Relaxed structures: Ta3La on amorphous HfO2

The learned potential PET-MAD made the oxide and the electrode by melting and quenching. DFT then relaxed the atoms toward forces of 0.1 eV/Å.

A periodic stack of oxide and electrode (Hf42La13O84Ta40), relaxed in r2SCAN:
179
Lattice="10.5 0 0 0 10.5 0 0 0 26.4912" pbc="T T T"
O 0.084 10.319 0.007
Hf 4.051 5.972 0.141
Hf 5.518 0.423 0.292
O 9.009 3.343 0.272
O 7.097 9.524 0.849
Hf 7.013 7.359 0.93
O 1.357 2.589 1.048
O 0.259 8.07 1.232
O 5.699 5.962 1.538
O 9.06 0.972 1.716
O 3.455 4.686 1.662
O 0.652 5.07 1.71
O 3.356 7.244 1.742
O 4.588 9.861 1.721
O 1.907 10.365 1.826
O 6.116 1.401 2.103
Hf 10.427 9.905 2.113
O 8.588 6.818 2.232
Hf 2.006 3.71 2.644
Hf 0.033 6.663 2.703
O 6.494 8.046 2.864
Hf 3.221 9.012 2.871
Hf 6.872 10.019 2.897
Hf 4.449 5.901 3.116
Hf 9.119 2.138 3.44
O 8.909 9.128 3.385
Hf 4.888 1.93 3.599
O 2.889 2.109 3.571
O 5.168 3.958 3.627
O 1.233 8.11 3.646
O 0.037 0.566 3.838
O 0.357 3.309 3.825
O 8.014 3.675 4.094
O 2.635 5.131 4.139
Hf 7.913 7.357 4.2
O 4.115 7.68 4.191
O 5.251 10.467 4.181
O 7.83 0.819 4.263
O 9.54 6.026 4.431
O 6.243 6.173 4.667
O 2.533 10.152 4.699
Hf 1.446 1.475 5.14
Hf 6.317 4.133 5.343
O 7.287 8.917 5.374
O 5.703 2.186 5.459
Hf 9.546 4.21 5.542
Hf 9.195 10.233 5.501
O 9.772 2.134 5.613
Hf 1.546 8.718 5.709
O 10.023 8.385 5.896
Hf 6.057 0.176 6.126
Hf 2.571 4.901 6.141
Hf 4.866 7.225 6.052
O 2.326 2.909 6.272
O 0.653 0.062 6.426
O 4.685 5.05 6.395
O 2.787 7.095 6.426
O 0.587 5.057 6.501
O 7.881 4.416 6.626
O 4.973 9.059 6.857
O 7.932 0.268 7
La 0.105 6.837 8.034
La 7.098 8.511 8.348
La 6.402 4.99 8.77
Ta 4.511 0.541 8.994
La 2.75 2.78 9.014
La 0.623 10.053 9.043
La 3.485 7.952 9.144
La 7.52 1.412 9.151
La 9.919 3.51 10.208
Ta 8.998 6.597 10.517
Ta 1.748 5.778 10.751
Ta 5.6 10.003 11.052
Ta 6.338 7.136 11.21
Ta 8.452 9.339 11.225
Ta 5.1 2.31 11.355
Ta 4.365 5.142 11.448
Ta 2.833 0.363 11.509
Ta 0.17 0.66 11.949
Ta 0.613 8.178 11.995
Ta 7.326 4.423 12.165
Ta 1.933 3.321 12.278
Ta 3.942 8.14 12.369
Ta 7.445 1.138 12.676
Ta 10.394 5.325 12.727
Ta 8.434 7.15 13.111
Ta 9.612 2.719 13.388
Ta 6.514 9.029 13.477
Ta 2.562 6.268 13.646
Ta 4.447 0.615 13.749
Ta 4.093 3.658 13.758
Ta 5.785 6.101 13.945
Ta 2.014 9.257 14.077
Ta 9.308 9.935 14.169
Ta 1.479 1.422 14.506
Ta 6.521 3.003 14.611
Ta 10.471 7.234 14.945
Ta 8.589 4.866 14.991
Ta 1.086 4.292 15.083
Ta 4.653 8.224 15.411
Ta 6.339 0.212 15.709
Ta 7.631 7.658 15.655
Ta 9.056 1.879 15.861
Ta 3.467 5.203 16.139
Ta 3.972 2.523 16.249
Ta 3.373 10.444 16.297
Ta 2.204 7.576 16.375
Ta 0.539 9.821 16.418
Ta 6.662 2.34 17.323
La 6.258 5.456 17.346
La 0.939 2.342 17.71
La 10.192 5.969 17.81
La 8.308 9.44 17.953
La 4.246 8.78 18.755
Hf 4.245 3.032 19.152
O 6.063 2.168 19.44
O 8.695 0.301 19.892
O 6.343 9.384 19.899
O 0.416 5.459 20.134
O 3.462 4.707 20.244
O 8.069 7.01 20.236
O 0.411 2.266 20.371
O 5.025 7.253 20.393
Hf 0.058 0.316 20.556
Hf 6.856 0.725 20.559
Hf 1.632 3.88 20.604
O 3.147 2.201 20.7
O 1.992 10.095 20.97
O 6.059 4.841 21.337
Hf 9.559 6.316 21.344
Hf 6.702 7.982 21.385
O 10.236 8.693 21.415
Hf 4.361 5.842 21.675
O 7.645 1.931 22.004
O 9.078 4.416 22.015
O 5.34 0.725 22.062
Hf 3.382 0.766 22.105
O 2.534 6.669 22.187
Hf 1.647 8.465 22.21
O 7.432 9.762 22.346
O 10.152 0.728 22.54
Hf 7.192 3.833 22.485
O 1.303 3.809 22.603
O 8.296 7.33 22.855
O 0.22 6.597 23.041
O 5.358 7.431 22.971
O 3.344 9.339 22.954
Hf 10.163 2.697 23.205
Hf 9.256 9.236 23.324
O 3.749 4.715 23.37
Hf 6.819 0.933 23.734
O 2.976 1.723 23.752
O 5.853 2.82 23.872
Hf 1.788 5.483 23.869
O 0.797 9.099 23.867
O 7.415 5.04 24.064
O 8.392 2.617 24.275
Hf 4.408 8.438 24.448
O 10.252 4.443 24.459
Hf 9.089 6.246 24.538
O 8.45 0.069 24.623
Hf 3.991 3.182 24.7
O 5.503 10.169 24.819
O 2.931 7.003 25.035
O 9.364 8.152 25.12
O 0.38 2.045 25.183
O 2.409 4.309 25.543
Hf 7.217 3.915 25.701
O 0.559 6.249 25.677
Hf 0.913 8.286 25.783
O 2.638 9.53 25.777
O 5.229 4.373 25.949
O 6.944 1.718 26.026
O 5.39 7.478 26.007
Hf 9.089 1.321 26.109
O 3.892 1.651 26.321
O 7.975 5.876 26.268
Hf 1.993 0.821 26.437
Hf 0.426 4.074 26.377

A periodic stack of oxide and electrode (Hf42La13O84Ta40), relaxed in r2SCAN:
179
Lattice="10.5 0 0 0 10.5 0 0 0 25.8334" pbc="T T T"
Hf 7.178 0.303 0.286
O 8.955 7.981 0.319
O 6.262 9.018 0.266
O 4.184 1.255 0.363
Hf 4.966 3.183 0.388
O 6.793 2.209 0.822
Hf 2.281 7.42 0.765
O 3.535 9.081 0.825
O 0.866 5.711 0.93
O 8.874 10.463 1.289
O 2.011 0.683 1.819
Hf 10.373 1.344 1.877
O 9.365 3.364 1.895
O 6.543 7.026 1.854
O 3.689 3.126 2.039
O 5.816 4.307 1.984
O 3.774 6.729 1.997
Hf 5.098 8.512 2.011
O 1.13 8.218 2.188
Hf 9.594 8.571 2.152
O 5.858 10.481 2.268
Hf 3.863 1.03 2.485
O 9.12 6.507 2.554
Hf 10.395 4.951 2.664
Hf 7.359 3.108 2.774
Hf 4.137 4.952 3.005
O 10.479 10.293 3.219
O 8.152 8.796 3.446
O 8.405 1.421 3.459
O 3.654 9.587 3.488
O 0.553 2.397 3.606
O 1.97 4.989 3.61
Hf 7.355 6.813 3.79
O 5.945 2.014 3.907
Hf 1.627 9.203 3.946
O 7.741 4.646 4.005
O 5.905 8.461 4.048
Hf 7.012 10.472 4.113
O 5.441 5.948 4.27
O 3.131 1.488 4.392
O 0.223 7.777 4.474
O 10.22 5.12 4.673
O 4.082 3.885 4.753
Hf 1.976 3.14 4.869
Hf 9.985 1.213 5.02
O 2.719 7.797 5.078
Hf 1.31 6.208 5.46
Hf 4.45 8.802 5.498
O 5.609 0.107 5.641
Hf 4.696 2.037 5.649
O 8.314 7.004 5.629
O 0.742 10.043 5.632
O 8.501 10.253 5.643
O 8.856 2.712 5.931
Hf 8.622 4.705 6.027
Hf 9.647 8.504 6.134
Hf 4.962 5.303 6.16
O 2.963 5.553 6.571
O 5.097 7.336 6.725
O 6.853 5.158 6.942
O 0.574 7.247 7.011
O 4.93 3.416 7.077
O 3.63 9.575 7.176
Ta 0.126 3.042 7.382
La 1.661 0.41 7.75
La 8.376 0.819 7.976
Ta 2.927 3.565 8
La 3.024 7.417 8.281
La 6.892 7.158 8.505
La 5.261 10.382 8.843
La 0.394 5.701 9.009
La 6.113 3.81 9.255
Ta 9.659 8.722 9.787
Ta 8.912 3.45 9.912
Ta 0.953 2.603 10.072
Ta 3.598 2.25 10.46
Ta 3.476 5.157 10.657
Ta 1.587 9.358 10.794
Ta 9.241 0.743 10.98
Ta 8.8 6.321 10.989
Ta 4.437 7.897 11.448
Ta 6.464 1.475 11.599
Ta 3.891 10.434 11.661
Ta 7.486 8.805 11.82
Ta 6.217 6.086 11.969
Ta 1.246 6.745 12.069
Ta 10.152 3.959 12.345
Ta 1.154 1.04 12.468
Ta 2.248 3.778 12.643
Ta 7.576 3.811 12.592
Ta 4.912 3.541 12.666
Ta 10.177 9.034 12.762
Ta 3.626 6.154 13.547
Ta 8.86 1.284 13.606
Ta 5.896 10.267 13.634
Ta 8.721 6.442 13.655
Ta 2.674 8.929 13.655
Ta 3.49 1.389 14.131
Ta 5.893 7.685 14.326
Ta 0.914 5.358 14.643
Ta 6.116 5.02 14.843
Ta 8.28 9.061 14.831
Ta 6.404 2.171 14.942
Ta 0.791 2.634 14.851
Ta 1.015 10.424 15.125
Ta 8.789 3.894 15.196
Ta 3.419 3.902 15.334
Ta 0.266 7.793 15.274
Ta 8.134 6.31 16.37
La 4.797 10.163 16.653
La 3.362 6.897 16.783
La 9.12 1.143 16.862
Ta 2.223 1.814 16.95
O 6.492 1.482 17.145
La 5.284 3.557 17.807
La 0.571 4.584 17.824
La 8.304 8.293 18.289
O 1.195 2.323 18.803
O 6.027 9.534 18.85
Hf 6.822 0.924 19.176
O 8.652 1.787 19.168
O 3.938 7.113 19.41
Hf 7.975 5.346 19.503
O 4.167 4.285 19.765
Hf 2.757 0.925 19.925
O 6.754 3.87 19.937
O 1.494 5.577 19.926
O 9.721 4.296 20.103
O 6.672 6.964 20.174
Hf 10.232 2.195 20.318
Hf 5.072 8.495 20.261
O 0.867 0.356 20.377
O 9.182 7.082 20.397
O 3.61 9.789 20.452
Hf 3.271 5.755 20.707
O 6.396 1.122 21.128
Hf 5.228 3.032 21.079
Hf 10.239 9.4 21.157
O 3.385 2.089 21.43
Hf 0.09 5.908 21.359
O 1.07 7.861 21.452
O 9.252 0.941 21.819
Hf 7.543 7.228 22.008
O 0.723 2.559 22.078
O 5.907 8.633 22.146
O 3.968 4.398 22.26
O 8.727 5.463 22.336
O 3.609 7.018 22.423
O 8.734 8.859 22.36
O 1.397 5.103 22.706
O 6.248 5.777 22.813
Hf 7.464 1.216 22.853
O 6.34 2.956 22.877
Hf 2.401 3.192 23.07
O 0.49 9.849 23.155
Hf 1.975 8.066 23.337
O 8.704 2.668 23.731
Hf 7.617 4.39 23.675
O 0.035 7.106 23.689
Hf 10.473 1.514 23.77
Hf 4.472 5.62 23.889
O 2.199 1.402 23.987
O 3.436 9.4 23.979
O 7.522 7.832 24.112
Hf 5.379 8.949 24.081
O 6.192 0.318 24.206
Hf 9.48 8.789 24.317
O 8.671 0.209 24.472
O 0.707 3.454 24.519
O 2.443 6.496 24.747
O 3.695 3.9 24.775
Hf 0.389 5.358 24.788
O 5.175 7.134 25.033
O 8.782 5.381 25.123
O 6.18 4.77 25.18
O 1.244 8.816 25.344
Hf 2.392 0.163 25.571
O 0.434 1.033 25.768
Hf 7.207 6.74 25.793

A periodic stack of oxide and electrode (Hf42La13O84Ta40), relaxed in r2SCAN:
179
Lattice="10.5 0 0 0 10.5 0 0 0 25.9094" pbc="T T T"
Hf 2.725 10.281 0.052
O 0.887 0.791 0.242
O 6.055 1.04 0.306
Hf 0.907 4.623 0.35
Hf 6.674 9.697 0.697
O 7.64 3.084 0.809
O 9.686 5.87 0.848
O 7.029 5.749 0.895
O 10.216 3.281 1.333
O 4.383 6.448 1.324
O 1.706 6.354 1.411
O 4.78 3.009 1.454
O 7.839 8.154 1.505
O 2.692 8.765 1.519
O 2.504 3.909 1.605
O 3.504 0.607 1.786
Hf 10.217 1.242 1.884
Hf 8.567 4.482 2.045
O 10.157 9.661 1.983
Hf 6.432 2.018 2.136
O 5.396 8.976 2.094
Hf 0.792 8.069 2.243
O 7.616 0.268 2.252
Hf 6.165 6.978 2.381
O 1.283 1.513 2.884
Hf 3.211 5.626 2.87
Hf 3.24 2.318 2.988
Hf 3.72 9.564 3.213
O 7.991 2.796 3.27
O 7.331 5.55 3.336
O 9.946 5.044 3.584
Hf 8.49 9.492 3.586
O 5.229 1.544 3.685
O 9.838 7.846 3.732
O 4.082 4.087 3.788
O 4.657 6.809 3.828
O 2.055 8.341 3.81
O 9.724 0.687 4.044
O 7.17 7.978 4.126
O 3.03 0.619 4.43
O 2.04 5.743 4.6
O 1.931 3.043 4.703
Hf 8.595 6.42 4.653
O 4.848 9.381 4.964
O 7.46 0.124 5.137
Hf 1.068 0.986 5.086
Hf 8.413 2.096 5.2
Hf 0.372 4.469 5.381
O 8.56 4.397 5.525
Hf 5.249 0.841 5.66
Hf 5.35 7.522 5.741
O 10.327 2.534 5.833
Hf 3.452 4.065 5.775
Hf 1.555 7.597 5.754
O 6.541 2.599 5.975
O 10.297 6.422 5.992
O 1.236 9.606 5.96
O 5.002 5.255 6.312
O 7.283 6.622 6.308
O 3.978 2.292 6.435
O 3.389 7.508 6.479
Hf 6.956 4.603 6.75
O 1.932 4.566 7.068
Ta 8.046 10.099 7.184
Ta 0.146 9.781 7.756
Ta 7.137 1.905 7.914
Ta 10.083 1.938 7.887
Ta 9.468 6.78 7.986
La 3.284 9.376 8.301
Ta 6.682 7.408 8.385
Ta 0.731 5.001 8.832
La 4 5.959 8.806
La 3.108 2.508 8.948
Ta 8.496 4.064 9.175
Ta 6.049 10.278 9.199
Ta 0.797 7.729 9.693
Ta 8.855 0.858 10.005
Ta 8.373 8.427 10.062
Ta 6.09 2.427 10.295
Ta 1.146 0.252 10.507
Ta 0.127 3.075 10.605
Ta 6.638 5.535 10.815
Ta 5.45 8.225 10.916
Ta 9.543 5.942 11.202
Ta 4.111 0.469 11.501
Ta 1.978 5.235 11.513
Ta 2.773 8.42 11.471
Ta 8.101 3.16 11.899
Ta 7.19 10.314 11.877
Ta 4.635 3.644 12.238
Ta 9.984 8.937 12.227
Ta 2.09 2.39 12.315
Ta 9.879 1.218 12.844
Ta 4.593 6.445 12.891
Ta 7.447 7.54 12.892
Ta 10.421 4.16 13.302
Ta 1.863 10.254 13.464
Ta 6.239 1.693 13.587
Ta 6.982 4.883 13.583
Ta 4.959 9.289 13.654
La 1.358 7.17 14.073
Ta 2.775 4.415 14.329
Ta 7.885 9.825 14.396
Ta 3.8 1.553 14.462
Ta 1.015 2.01 15.034
Ta 8.604 2.514 15.005
La 8.959 6.49 15.811
Ta 0.415 4.423 15.949
La 5.854 7.113 15.896
La 5.837 3.699 16.285
La 10.152 10.134 16.539
La 6.115 0.169 16.737
La 2.76 10.138 16.907
La 2.382 6.888 17.08
La 2.79 3.317 17.538
La 9.467 2.742 18.375
O 0.664 10.399 18.992
O 4.586 4.207 19.159
O 0.874 6.978 19.193
O 3.506 8.101 19.208
O 6.4 6.559 19.347
O 1.265 2.993 19.63
O 7.346 3.005 19.596
O 9.378 4.862 19.582
Hf 0.93 5.088 19.85
O 5.988 9.75 19.788
Hf 4.322 6.258 19.878
O 8.856 8.734 19.874
Hf 0.318 8.629 20.068
Hf 7.463 4.95 20.193
Hf 4.129 9.626 20.408
Hf 7.088 8.187 20.496
Hf 1.034 1.203 20.61
O 9.502 1.506 20.73
O 3.258 1.334 20.752
Hf 4.228 3.324 20.892
O 2.866 5.303 21.034
O 4.917 7.794 21.329
O 1.631 9.666 21.346
Hf 7.615 2.028 21.397
O 5.557 4.942 21.382
O 7.969 6.434 21.558
O 5.576 2.135 21.671
O 0.486 4.974 21.911
O 0.077 7.667 21.923
O 7.852 3.853 22.091
O 7.053 8.869 22.419
O 1.396 1.865 22.519
O 4.373 10.029 22.48
Hf 3.385 1.242 22.942
O 3.497 3.49 22.898
Hf 9.579 6.123 22.862
Hf 2.197 5.179 23.126
O 7.501 0.971 23.174
Hf 6.339 4.91 23.288
Hf 5.257 8.354 23.359
Hf 1.077 8.739 23.408
O 10.183 10.326 23.396
O 2.586 7.206 23.453
Hf 8.358 9.67 23.791
O 5.248 6.433 23.85
O 2.162 10.434 23.945
O 8.021 5.618 24.174
O 9.471 7.861 24.192
Hf 0.453 1.618 24.305
O 0.504 5.513 24.358
O 9.304 2.597 24.494
O 5.816 3.463 24.572
O 6.889 8.501 24.924
O 3.76 1.474 24.967
Hf 7.438 2.061 24.988
O 1.677 3.149 25.008
O 3.032 5.223 25.143
O 4.222 8.872 25.177
O 1.452 8.483 25.439
O 8.325 0.163 25.54
Hf 3.873 3.357 25.628
Hf 3.103 7.207 25.749
Hf 8.262 6.885 25.771

A periodic stack of oxide and electrode (Hf42La13O84Ta40), relaxed in r2SCAN:
179
Lattice="10.5 0 0 0 10.5 0 0 0 26.6538" pbc="T T T"
O 8.731 0.334 0.03
O 4.734 10.323 0.018
Hf 3.096 1.29 0.095
Hf 3.253 6.397 0.226
O 9.008 7.984 0.215
O 1.066 0.757 0.43
Hf 7.211 6.689 0.703
O 8.778 2.568 0.902
O 9.132 5.489 0.939
O 2.941 8.314 0.877
O 4.15 4.796 1.048
O 1.553 5.664 1.142
O 7.026 9.364 1.199
O 5.588 2.245 1.301
O 5.257 7.135 1.347
Hf 7.402 1.093 1.636
Hf 4.905 9.195 1.641
O 2.683 2.605 1.684
O 6.734 4.777 1.666
O 3.257 0.195 1.972
O 0.625 9.086 1.988
Hf 9.108 8.78 2.184
Hf 8.716 4.035 2.267
Hf 2.179 4.335 2.625
O 7.897 7.155 2.59
O 8.633 0.039 2.967
O 5.751 0.302 2.955
Hf 4.247 1.981 2.958
O 0.102 3.518 2.952
Hf 5.089 4.956 2.98
O 7.671 2.483 3.112
Hf 2.096 9.782 3.42
O 3.275 5.884 3.452
O 4.111 8.769 3.554
O 5.43 3.305 4.186
O 9.443 8.34 4.2
O 0.872 0.543 4.288
O 8.171 4.814 4.39
O 3.581 0.738 4.494
O 5.63 6.372 4.534
Hf 7.557 6.964 4.532
Hf 0.386 2.425 4.609
O 2.102 3.562 4.704
O 1.84 8.234 4.776
O 6.955 8.899 4.835
Hf 5.186 10.069 4.899
Hf 3.74 7.215 4.967
Hf 8.567 10.2 5.026
Hf 7.202 2.765 5.074
O 0.355 5.729 5.064
O 9.031 1.69 5.187
O 6.632 0.859 5.685
Hf 0.201 7.66 5.918
O 4.457 8.728 6.21
O 8.55 6.894 6.308
O 0.098 3.36 6.436
Hf 1.729 4.766 6.426
Hf 9.239 4.959 6.381
O 3.224 6.087 6.533
O 9.744 9.479 6.463
O 7.666 3.683 6.772
O 0.363 6.037 7.394
La 0.733 0.101 7.898
La 6.125 0.447 8.303
La 3.401 8.101 8.551
La 9.065 2.782 8.843
La 4.917 4.267 8.814
La 7.873 7.699 8.771
La 10.498 5.672 9.817
Ta 1.954 3.246 10.448
Ta 8.797 0.004 10.745
Ta 3.863 1.223 10.786
Ta 0.471 8.496 10.786
Ta 1.103 0.659 10.875
Ta 6.644 2.005 11
Ta 7.324 4.797 10.973
Ta 2.651 6.028 10.986
Ta 5.284 6.896 10.961
Ta 6.003 9.759 11.031
Ta 8.32 7.95 11.937
Ta 9.745 2.469 11.975
Ta 4.497 3.872 11.982
Ta 3.002 9.067 11.979
Ta 1.532 4.381 13.079
Ta 9.184 5.193 13.101
Ta 2.25 1.601 13.321
Ta 6.423 5.895 13.347
Ta 0.835 7.241 13.268
Ta 7.766 0.221 13.392
Ta 4.981 0.979 13.425
Ta 7.106 3.145 13.371
Ta 3.66 6.49 13.405
Ta 5.646 8.583 13.371
Ta 0.052 9.982 13.397
Ta 9.7 2.395 14.633
Ta 8.367 7.855 14.633
Ta 4.596 3.94 14.807
Ta 2.97 9.248 14.769
Ta 1.847 3.323 15.518
Ta 7.469 4.781 15.597
Ta 10.267 5.389 15.568
Ta 6.765 1.879 15.749
Ta 2.459 6.328 15.722
Ta 6.042 9.707 15.74
Ta 5.318 6.907 15.789
Ta 0.398 8.257 15.851
Ta 1.117 0.566 16.033
Ta 3.883 1.333 16.039
Ta 8.956 10.339 15.994
La 9.348 2.823 17.833
La 8.065 7.213 17.771
La 1.896 4.415 18.09
La 5.624 3.978 18.155
La 2.542 8.706 18.297
La 6.137 0.084 18.812
O 8.428 0.634 19.461
O 7.864 3.679 19.697
O 0.642 8.53 19.819
Hf 10.246 10.491 20.276
O 3.811 0.114 20.443
O 3.113 3.571 20.415
O 1.483 5.539 20.395
O 5.979 1.884 20.501
O 10.344 2.242 20.467
O 5.615 5.244 20.493
O 3.573 7.654 20.528
O 8.367 6.801 20.563
Hf 3.688 5.679 20.727
Hf 10.484 6.951 20.84
O 6.172 8.996 20.772
Hf 8.056 1.959 20.964
Hf 4.081 1.989 21.245
Hf 7.549 5 21.175
Hf 1.061 3.607 21.28
O 9.13 9.095 21.405
Hf 4.323 9.11 21.644
O 9.741 4.778 21.666
Hf 7.464 8.157 22.041
O 0.734 0.018 22.096
O 2.322 2.101 22.378
O 7.733 3.444 22.547
O 7.47 0.782 22.567
O 0.657 7.219 22.61
O 3.314 5.619 22.731
O 7.018 6.233 22.801
O 4.747 2.971 22.917
Hf 9.373 0.032 23.071
O 4.35 0.36 23.219
O 1.048 4.031 23.243
O 5.55 8.287 23.19
O 2.88 8.839 23.208
Hf 1.978 0.385 23.614
Hf 9.547 4.034 23.699
Hf 6.202 1.78 23.805
Hf 2.152 6.967 23.821
O 8.326 8.857 23.814
O 9.521 1.911 24.035
Hf 3.048 3.644 24.149
Hf 5.758 6.402 24.382
O 9.476 5.781 24.552
Hf 4.654 9.403 24.796
O 0.275 10.253 24.765
O 6.41 0.034 24.869
O 4.67 4.814 24.923
O 1.936 2.007 24.993
O 3.952 7.369 25.101
O 2.188 5.293 25.239
O 6.954 2.784 25.275
O 2.745 10.06 25.441
O 4.25 2.515 25.589
O 1.124 7.494 25.605
O 10.389 3.713 25.74
O 6.379 7.926 25.692
Hf 7.854 9.321 25.704
O 6.85 5.458 25.818
Hf 10.149 1.727 26.009
Hf 0.067 5.658 26.199
Hf 5.709 3.784 26.468
Hf 1.267 9.22 26.636

A periodic stack of oxide and electrode (Hf42La13O84Ta40), relaxed in r2SCAN:
179
Lattice="10.5 0 0 0 10.5 0 0 0 26.8185" pbc="T T T"
Hf 3.935 0.152 0.018
Hf 5.672 4.603 0.018
Hf 0.843 1.998 0.273
Hf 2.008 5.058 0.602
Hf 10.055 9.332 0.565
Hf 7.43 1.823 0.756
O 5.458 2.642 0.833
O 9.44 2.789 0.88
O 7.4 5.696 0.899
O 0.989 0.2 1.174
O 8.681 0.204 1.277
O 10.338 5.406 1.293
O 8.618 8.148 1.291
O 1.645 3.205 1.735
O 6.211 0.334 1.785
O 6.236 7.941 1.882
O 0.668 8.271 1.868
O 3.606 9.847 1.893
O 5.162 5.114 1.99
O 7.371 3.275 2.333
O 2.214 6.042 2.309
Hf 7.604 9.437 2.591
Hf 9.332 3.801 2.714
O 3.742 1.871 2.827
Hf 6.737 6.194 2.806
Hf 5.295 3.287 2.901
Hf 1.875 9.602 2.915
Hf 0.505 6.513 3.08
Hf 4.857 0.283 3.382
O 8.715 5.615 3.365
O 1.201 0.834 3.683
Hf 2.087 2.849 3.711
O 0.594 4.382 3.8
O 9.046 2.453 4.148
O 9.01 9.944 4.051
O 3.729 3.925 4.179
O 7.477 7.615 4.231
O 6.358 9.818 4.223
O 5.928 1.952 4.341
O 1.223 8.21 4.303
O 6.4 4.794 4.46
O 3.502 9.743 4.49
Hf 10.143 0.972 4.99
O 4.544 6.879 4.959
O 10.41 6.354 5.224
O 1.003 2.53 5.53
Hf 8.307 6.254 5.47
Hf 7.34 2.963 5.571
Hf 4.519 5.04 5.727
Hf 7.711 9.509 5.736
Hf 4.163 8.484 5.962
O 8.824 4.341 6.066
Hf 0.582 4.496 6.088
O 8.11 1.03 6.163
O 2.517 4.925 6.256
Hf 0.507 8.107 6.267
O 0.01 10.096 6.446
O 8.823 7.951 6.526
O 5.666 3.561 6.714
O 5.907 9.2 6.701
O 2.416 8.295 6.966
La 5.759 1.196 7.697
La 9.526 0.836 8.457
La 2.629 6.158 8.522
La 9.267 5.408 8.8
La 5.827 4.812 8.991
La 6.673 8.181 8.965
La 2.726 9.744 9.317
La 1.684 3.268 9.388
Ta 7.053 0.165 10.443
Ta 7.974 2.894 10.611
Ta 5.171 2.153 10.8
Ta 0.823 7.015 10.884
Ta 8.207 6.552 11.447
Ta 9.24 9.354 11.438
Ta 10.068 1.581 11.508
Ta 4.182 7.269 11.525
Ta 3.469 4.413 11.63
Ta 2.477 1.387 11.721
Ta 10.208 4.827 12.087
Ta 4.643 10.17 12.117
Ta 6.6 4.248 12.354
Ta 1.819 9.145 12.362
Ta 6.645 8.287 12.903
Ta 7.477 1.047 12.957
Ta 2.216 6.248 13.315
Ta 10.053 7.527 13.322
Ta 4.581 2.385 13.436
Ta 1.43 3.062 13.439
Ta 10.416 0.415 13.89
Ta 9.053 3.223 13.935
Ta 5.009 5.668 13.97
Ta 4.014 8.381 14.106
Ta 7.997 5.95 14.349
Ta 2.745 0.547 14.637
Ta 5.732 0.006 14.944
Ta 8.379 9.231 14.917
Ta 6.466 3.338 15.004
Ta 0.32 5.324 15.09
Ta 1.346 8.438 15.23
Ta 3.152 3.858 15.417
Ta 8.328 1.363 15.845
Ta 0.388 2.482 15.934
Ta 6.223 7.649 15.867
Ta 3.507 6.566 16.099
Ta 9.219 7.404 16.514
Ta 4.692 1.767 16.59
Ta 3.824 9.301 16.729
Ta 10.475 10.244 16.655
La 8.437 4.449 17.285
La 2.4 1.983 18.018
La 1.181 6.399 18.005
La 6.954 9.937 18.282
O 6.592 4.335 18.847
La 5.016 5.928 19.158
O 0.397 6.817 20.211
O 9.24 4.484 20.27
O 8.277 9.157 20.348
O 2.666 2.212 20.548
Hf 7.417 4 20.587
O 7.097 1.947 20.656
Hf 10.168 8.581 20.875
O 10.114 0.283 20.982
O 6.71 5.918 21.015
O 6.128 10.043 21.015
Hf 1.617 0.531 21.078
O 4.85 7.558 21.126
O 1.721 9.006 21.059
Hf 5.11 1.238 21.428
O 4.487 4.615 21.352
Hf 6.9 7.999 21.489
Hf 8.107 0.456 21.649
Hf 10.367 5.51 21.603
O 3.596 10.462 21.699
Hf 2.764 3.711 21.869
O 8.961 7.16 21.866
O 1.951 5.657 22.013
O 0.547 3.506 22.063
Hf 3.474 8.521 22.107
O 7.095 3.952 22.651
O 4.067 2.428 22.858
Hf 5.672 5.425 22.867
O 10.302 9 23.014
O 7.666 9.365 22.977
O 1.392 0.907 23.081
O 6.446 1.159 23.074
O 8.952 1.68 23.103
O 6.872 6.97 23.373
O 10.439 6.151 23.677
O 2.253 8.084 23.742
O 4.784 8.953 23.69
Hf 0.148 2.507 23.752
O 3.992 6.274 23.766
O 2.255 3.818 23.978
Hf 8.893 7.732 23.985
Hf 1.882 5.909 24.06
Hf 7.429 2.745 24.269
Hf 1.07 9.764 24.386
O 9.221 3.711 24.575
Hf 6.346 10.121 24.551
O 5.548 3.931 24.676
Hf 3.846 2.785 24.903
O 4.837 1.015 25.205
Hf 3.957 7.811 25.247
O 0.24 1.038 25.372
O 7.752 8.875 25.417
O 10.374 8.662 25.545
O 7.387 1.132 25.623
O 8.543 6.452 25.609
O 2.716 9.488 25.803
O 2.338 6.548 25.982
O 0.721 4.009 26.111
O 5.384 6.535 26.115
O 5.317 9.139 26.25
O 2.723 1.741 26.34
O 7.451 3.62 26.271
Hf 9.209 4.749 26.401
O 3.65 4.246 26.489
Hf 7.025 7.575 26.781
